Relaxed point defects in CuSn2As3 (Cc)

Each is one defect in a periodic cell, named by the atoms that it adds and removes. Nearby atoms may have rearranged, and its site needn't be the most stable one. Unless it was free, the lattice is the bulk crystal's, which may come from another functional.

One Cu vacancy (As30Cu9Sn20), relaxed in r2SCAN+rVV10:
59
Lattice="9.6157 0 -6.7587 8.3402 6.2193 6.7947 26.2961 0 6.8308" pbc="T T T"
Sn 12.129 1.023 -3.313
Sn 19.304 1.02 -3.234
As 7.38 0.843 -2.346
As 14.541 0.84 -2.316
As 21.736 0.844 -2.296
Cu 7.195 0.993 0.004
Cu 14.372 0.999 0.032
Cu 21.548 0.997 0.051
Cu 28.735 0.988 0.068
Sn 10.775 3.193 0.125
Sn 25.146 3.186 0.128
Sn 17.946 3.199 0.158
As 2.103 1.027 0.813
As 9.426 1.03 0.871
As 16.607 1.015 0.876
As 23.782 1.039 0.899
As 30.977 1.034 0.902
As 27.673 2.947 0.888
As 13.309 2.955 0.862
As 20.489 2.954 0.876
As 16.998 5.487 0.969
As 24.098 5.379 1.098
Cu 16.75 5.24 3.317
Cu 23.931 5.209 3.447
Sn 16.871 1.023 3.522
Sn 5.981 3.041 3.502
Sn 20.343 3.04 3.527
Sn 27.505 2.99 3.547
Sn 34.707 3.041 3.493
Sn 13.155 3.054 3.513
Cu 31.109 5.21 3.455
Sn 24.11 1.006 3.553
Sn 31.242 1.02 3.553
As 15.696 3.303 4.229
As 8.509 3.283 4.257
As 22.872 3.252 4.274
As 30.037 3.266 4.295
As 37.223 3.267 4.304
As 11.775 5.193 4.268
As 18.966 5.19 4.254
As 26.169 5.168 4.291
As 33.344 5.176 4.301
As 19.295 0.837 4.476
As 26.449 0.896 4.686
Sn 22.778 3.163 6.931
Sn 26.406 5.133 6.949
Sn 12.04 5.24 6.926
Sn 19.261 5.195 6.904
Sn 33.61 5.198 6.95
Sn 29.869 3.131 6.951
Sn 40.842 5.2 6.98
As 25.317 2.793 7.613
As 32.416 2.938 7.678
As 21.687 5.358 7.867
As 28.845 5.36 7.871
As 36.019 5.386 7.945
Cu 28.68 5.211 10.222
Cu 35.803 5.312 10.309
As 30.911 5.188 11.082
